Relaxed structures: Pnma BaBr2(100) on Pmc21 ScAlN2(010) [wurtzite (10-10)]

1 cell of BaBr2(100) on 3 of ScAlN2(010), with [010] along [001]; the film is strained by +0.4% and −0.1% in the plane and +0.0% along its normal. The learned potential PET-MAD placed the film on the substrate, for up to three pairs of terminations. DFT then relaxed up to 6 Å on each side of the interface, with the rest of the substrate held and the rest of the film rigid, and the same atoms of each slab alone.

The interface (24 Al, 10 Ba, 20 Br, 48 N and 24 Sc atoms), relaxed in r2SCAN+rVV10:
126
Lattice="0 4.9339 0 -9.9652 0 0 0 0 56" pbc="T T F"
N -6.65 2.862 6.547
N -3.328 2.862 6.547
N -0.006 2.862 6.547
Sc -6.649 4.903 6.522
Sc -3.328 4.903 6.522
Sc -0.006 4.903 6.522
Al -8.311 2.433 7.384
Al -4.989 2.433 7.384
Al -1.668 2.433 7.384
N -8.311 0.511 7.529
N -4.989 0.511 7.529
N -1.667 0.511 7.529
N -8.31 2.97 9.198
N -4.988 2.97 9.198
N -1.666 2.97 9.198
Al -8.309 4.844 9.318
Al -4.988 4.844 9.318
Al -1.666 4.844 9.318
N -6.648 0.309 10.223
N -3.326 0.309 10.223
N -0.005 0.309 10.223
Sc -6.647 2.473 10.27
Sc -3.325 2.473 10.27
Sc -0.004 2.473 10.27
Sc -6.644 0.003 12.34
Sc -3.322 0.003 12.34
Sc 0 0.003 12.34
N -6.644 2.775 12.387
N -3.322 2.775 12.387
N 0 2.775 12.387
Al -8.304 2.375 13.315
Al -4.983 2.375 13.315
Al -1.661 2.375 13.315
N -8.304 0.497 13.434
N -4.983 0.497 13.434
N -1.661 0.497 13.434
N -8.304 2.964 15.086
N -4.983 2.964 15.086
N -1.661 2.964 15.086
Al -8.304 4.842 15.205
Al -4.983 4.842 15.205
Al -1.661 4.842 15.205
N -6.644 0.308 16.132
N -3.322 0.308 16.132
N 0 0.308 16.132
Sc -6.644 2.47 16.18
Sc -3.322 2.47 16.18
Sc 0 2.47 16.18
Sc -6.644 0.003 18.255
Sc -3.322 0.003 18.255
Sc 0 0.003 18.255
N -6.644 2.775 18.303
N -3.322 2.775 18.303
N 0 2.775 18.303
Al -8.304 2.375 19.23
Al -4.983 2.375 19.23
Al -1.661 2.375 19.23
N -8.304 0.497 19.349
N -4.983 0.497 19.349
N -1.661 0.497 19.349
N -8.304 2.964 21.001
N -4.983 2.964 21.001
N -1.661 2.964 21.001
Al -8.304 4.842 21.12
Al -4.983 4.842 21.12
Al -1.661 4.842 21.12
N -6.644 0.308 22.047
N -3.322 0.308 22.047
N 0 0.308 22.047
Sc -6.644 2.47 22.095
Sc -3.322 2.47 22.095
Sc 0 2.47 22.095
Sc -6.633 0.007 24.176
Sc -3.329 0.002 24.165
Sc -0.01 0.007 24.176
N -6.636 2.778 24.214
N -3.33 2.78 24.191
N -0.006 2.776 24.214
Al -8.301 2.372 25.125
Al -4.971 2.374 25.119
Al -1.682 2.372 25.1
N -8.302 0.493 25.23
N -4.968 0.5 25.273
N -1.685 0.499 25.258
N -8.296 2.969 26.912
N -4.945 2.975 26.894
N -1.715 2.975 26.867
Al -8.303 4.875 27.05
Al -4.98 4.884 27.085
Al -1.674 4.881 27.07
N -6.651 0.382 27.896
N -0.001 0.379 27.863
Sc -6.605 2.429 27.905
Sc -0.045 2.42 27.865
Sc -3.315 2.481 27.974
N -3.326 0.357 28.064
Br -1.414 2.768 30.217
Br -5.32 2.756 30.374
Ba -3.303 0.275 31.017
Ba -8.295 2.808 31.713
Br -0.182 0.324 32.401
Br -6.309 0.309 33.156
Br -2.966 2.777 33.689
Br -8.871 2.782 34.812
Ba -0.807 0.315 35.592
Ba -5.79 2.781 35.577
Br -3.903 0.313 36.457
Br -7.889 0.312 37.412
Br -1.302 2.799 37.874
Br -5.291 2.788 38.828
Ba -3.405 0.323 39.709
Ba -8.388 2.792 39.696
Br -0.308 0.322 40.578
Br -6.285 0.327 41.532
Br -2.913 2.775 41.993
Br -8.886 2.782 42.949
Ba -0.807 0.315 43.83
Ba -5.79 2.781 43.815
Br -3.884 0.312 44.655
Br -7.928 0.314 45.677
Br -1.299 2.784 46.251
Br -5.181 2.78 47.031
Ba -3.373 0.313 47.836
Ba -8.301 2.779 48.149
Br -0.406 0.314 49.186
Br -6.419 0.309 49.453

The strained slab of Pnma BaBr2(100) alone (10 Ba and 20 Br atoms), relaxed in r2SCAN+rVV10:
30
Lattice="0 4.9339 0 -9.9652 0 0 0 0 33.6" pbc="T T F"
Br -1.413 2.786 7.058
Br -5.391 2.782 7.366
Ba -3.297 0.318 8.364
Ba -8.35 2.782 8.684
Br -0.187 0.316 9.482
Br -6.28 0.313 10.285
Br -2.919 2.781 10.828
Br -8.86 2.781 11.867
Ba -0.795 0.315 12.689
Ba -5.777 2.78 12.674
Br -3.891 0.312 13.554
Br -7.876 0.311 14.509
Br -1.29 2.798 14.971
Br -5.279 2.787 15.925
Ba -3.393 0.322 16.806
Ba -8.375 2.792 16.793
Br -0.296 0.321 17.675
Br -6.272 0.326 18.629
Br -2.901 2.774 19.09
Br -8.874 2.781 20.046
Ba -0.795 0.315 20.927
Ba -5.777 2.78 20.912
Br -3.871 0.312 21.752
Br -7.915 0.314 22.774
Br -1.286 2.783 23.348
Br -5.169 2.779 24.128
Ba -3.36 0.312 24.933
Ba -8.289 2.778 25.246
Br -0.394 0.313 26.283
Br -6.407 0.308 26.549

The interface (24 Al, 10 Ba, 20 Br, 48 N and 24 Sc atoms), relaxed in r2SCAN+rVV10:
126
Lattice="0 4.9339 0 -9.9652 0 0 0 0 57.6" pbc="T T F"
N -6.65 2.862 6.939
N -3.328 2.862 6.939
N -0.006 2.862 6.939
Sc -6.649 4.903 6.914
Sc -3.328 4.903 6.914
Sc -0.006 4.903 6.914
Al -8.311 2.433 7.776
Al -4.989 2.433 7.776
Al -1.668 2.433 7.776
N -8.311 0.511 7.921
N -4.989 0.511 7.921
N -1.667 0.511 7.921
N -8.31 2.97 9.591
N -4.988 2.97 9.591
N -1.666 2.97 9.591
Al -8.309 4.844 9.711
Al -4.988 4.844 9.711
Al -1.666 4.844 9.711
N -6.648 0.309 10.616
N -3.326 0.309 10.616
N -0.005 0.309 10.616
Sc -6.647 2.473 10.663
Sc -3.325 2.473 10.663
Sc -0.004 2.473 10.663
Sc -6.644 0.003 12.732
Sc -3.322 0.003 12.732
Sc 0 0.003 12.732
N -6.644 2.775 12.78
N -3.322 2.775 12.78
N 0 2.775 12.78
Al -8.304 2.375 13.707
Al -4.983 2.375 13.707
Al -1.661 2.375 13.707
N -8.304 0.497 13.826
N -4.983 0.497 13.826
N -1.661 0.497 13.826
N -8.304 2.964 15.478
N -4.983 2.964 15.478
N -1.661 2.964 15.478
Al -8.304 4.842 15.597
Al -4.983 4.842 15.597
Al -1.661 4.842 15.597
N -6.644 0.308 16.524
N -3.322 0.308 16.524
N 0 0.308 16.524
Sc -6.644 2.47 16.572
Sc -3.322 2.47 16.572
Sc 0 2.47 16.572
Sc -6.644 0.003 18.648
Sc -3.322 0.003 18.648
Sc 0 0.003 18.648
N -6.644 2.775 18.695
N -3.322 2.775 18.695
N 0 2.775 18.695
Al -8.304 2.375 19.623
Al -4.983 2.375 19.623
Al -1.661 2.375 19.623
N -8.304 0.497 19.741
N -4.983 0.497 19.741
N -1.661 0.497 19.741
N -8.304 2.964 21.394
N -4.983 2.964 21.394
N -1.661 2.964 21.394
Al -8.304 4.842 21.513
Al -4.983 4.842 21.513
Al -1.661 4.842 21.513
N -6.644 0.308 22.44
N -3.322 0.308 22.44
N 0 0.308 22.44
Sc -6.644 2.47 22.488
Sc -3.322 2.47 22.488
Sc 0 2.47 22.488
Sc -9.943 0.005 24.56
Sc -6.645 0.004 24.563
Sc -3.313 0.005 24.565
N -9.941 2.78 24.603
N -6.644 2.779 24.604
N -3.314 2.776 24.592
Al -8.289 2.378 25.54
Al -4.976 2.369 25.508
Al -1.65 2.374 25.489
N -4.986 0.491 25.633
N -1.633 0.5 25.633
N -8.297 0.5 25.673
N -8.292 2.972 27.338
N -4.972 2.962 27.275
N -1.645 2.978 27.255
Al -1.664 4.879 27.44
Al -8.277 4.876 27.471
Al -4.966 4.874 27.451
N -3.306 0.394 28.247
Sc -3.3 2.418 28.348
Sc -0.043 2.467 28.289
N -9.942 0.338 28.411
N -6.643 0.372 28.362
Sc -6.585 2.454 28.354
Br -4.895 2.818 30.505
Br -1.411 2.67 30.744
Ba -9.468 0.193 31.066
Ba -5.282 0.341 32.29
Br -7.731 2.691 32.474
Br -3.712 2.759 33.947
Br -0.197 0.258 34.441
Br -6.393 0.269 35.243
Ba -3.295 0.272 36.17
Ba -8.278 2.737 36.186
Br -1.409 2.74 37.051
Br -5.394 2.741 38.006
Br -8.772 0.253 38.467
Br -2.796 0.265 39.422
Ba -5.893 0.26 40.29
Ba -0.91 2.729 40.303
Br -7.779 2.731 41.172
Br -3.79 2.725 42.126
Br -0.419 0.278 42.587
Br -6.391 0.271 43.543
Ba -3.295 0.272 44.409
Ba -8.278 2.737 44.424
Br -1.401 2.74 45.373
Br -5.401 2.736 46.158
Br -8.754 0.27 46.714
Br -2.873 0.274 47.777
Ba -5.986 0.269 48.339
Ba -0.633 2.745 48.724
Br -7.331 2.737 49.77
Br -0.54 0.276 50.645

The strained slab of Pnma BaBr2(100) alone (10 Ba and 20 Br atoms), relaxed in r2SCAN+rVV10:
30
Lattice="0 4.9339 0 -9.9652 0 0 0 0 34.56" pbc="T T F"
Br -5.436 2.733 6.979
Br -2.336 0.265 7.855
Ba -5.572 0.267 8.879
Ba -0.991 2.732 9.248
Br -7.844 2.732 9.786
Br -3.767 2.732 10.881
Br -0.383 0.265 11.434
Br -6.362 0.265 12.206
Ba -3.268 0.266 13.153
Ba -8.251 2.731 13.168
Br -1.382 2.733 14.033
Br -5.367 2.734 14.988
Br -8.746 0.247 15.45
Br -2.77 0.259 16.405
Ba -5.866 0.254 17.273
Ba -0.883 2.723 17.285
Br -7.752 2.725 18.155
Br -3.763 2.719 19.109
Br -0.392 0.272 19.569
Br -6.364 0.265 20.525
Ba -3.268 0.266 21.391
Ba -8.251 2.731 21.407
Br -1.374 2.734 22.355
Br -5.375 2.73 23.141
Br -8.727 0.264 23.696
Br -2.846 0.268 24.759
Ba -5.959 0.263 25.322
Ba -0.607 2.739 25.706
Br -7.304 2.73 26.752
Br -0.513 0.269 27.628
